Relaxed point defects in LaMg12 (I4/mmm)

Each is one defect in a periodic cell, named by the atoms that it adds and removes. Nearby atoms may have rearranged, and its site needn't be the most stable one. Unless it was free, the lattice is the bulk crystal's, which may come from another functional.

One interstitial H atom (HLaMg12), relaxed in r2SCAN with the lattice free:
14
Lattice="0.0189 0.0059 -5.9105 -5.1367 5.2071 -8.8546 5.1184 5.1712 8.8445" pbc="T T T"
La -5.09 5.229 -8.826
H -3.068 5.752 -7.761
Mg -0.003 3.684 -5.917
Mg -2.95 5.186 -5.855
Mg 0.002 6.726 -5.91
Mg -1.503 5.181 -2.967
Mg 1.506 5.19 -2.955
Mg -0.027 2.28 -2.92
Mg -0.023 8.123 -2.949
Mg 2.558 7.778 -1.475
Mg 2.941 5.175 -0.02
Mg 2.515 2.551 1.432
Mg 2.545 7.722 1.488
Mg 2.57 2.625 4.379
